Relaxed surfaces of NiZr3N3 (P4/mmm)

Miller indices refer to the conventional cell with roughly a = 3.2 Å, c = 8.2 Å. A slab's termination, or an adsorbate's site, needn't be the most stable one. Unless it was free, the lattice is the bulk crystal's, which may come from another functional.

A (001) slab (6 N, 2 Ni and 6 Zr atoms), relaxed in r2SCAN with the first 5 atoms held:
14
Lattice="3.2236 0 0 0 3.2236 0 0 0 29.1194" pbc="T T F"
Zr 0 0 13.463
N 1.612 1.612 13.463
N 0 0 15.657
Zr 1.612 1.612 15.851
Ni 0 0 17.541
N 0 0 7.469
Zr 1.612 1.612 7.695
Ni 0 0 9.387
Zr 1.612 1.612 11.059
N 0 0 11.272
Zr 1.612 1.612 19.223
N 0 0 19.434
Zr 0 0 21.522
N 1.612 1.612 21.533

A (110) slab (15 N, 5 Ni and 15 Zr atoms), relaxed in r2SCAN:
35
Lattice="4.5588 0 0 0 8.1567 0 0 0 24.1176" pbc="T T F"
Ni 0 0 7.536
N 0 1.886 7.492
N 2.279 4.078 7.479
N 0 6.271 7.492
Zr 2.279 1.768 7.6
Zr 0 4.078 7.592
Zr 2.279 6.388 7.6
N 2.279 1.87 9.748
N 2.279 6.286 9.748
Zr 0 1.659 9.787
N 0 4.078 9.77
Zr 2.279 4.078 9.787
Zr 0 6.497 9.787
Ni 2.279 0 9.863
Ni 0 0 12.059
Zr 2.279 1.707 12.059
N 0 1.892 12.059
Zr 0 4.078 12.059
N 2.279 4.078 12.059
N 0 6.264 12.059
Zr 2.279 6.45 12.059
Ni 2.279 0 14.255
Zr 0 1.659 14.331
N 0 4.078 14.348
Zr 2.279 4.078 14.331
Zr 0 6.497 14.331
N 2.279 1.87 14.369
N 2.279 6.286 14.369
Zr 2.279 1.768 16.517
Zr 0 4.078 16.526
Zr 2.279 6.388 16.517
Ni 0 0 16.582
N 0 1.886 16.625
N 2.279 4.078 16.639
N 0 6.271 16.625
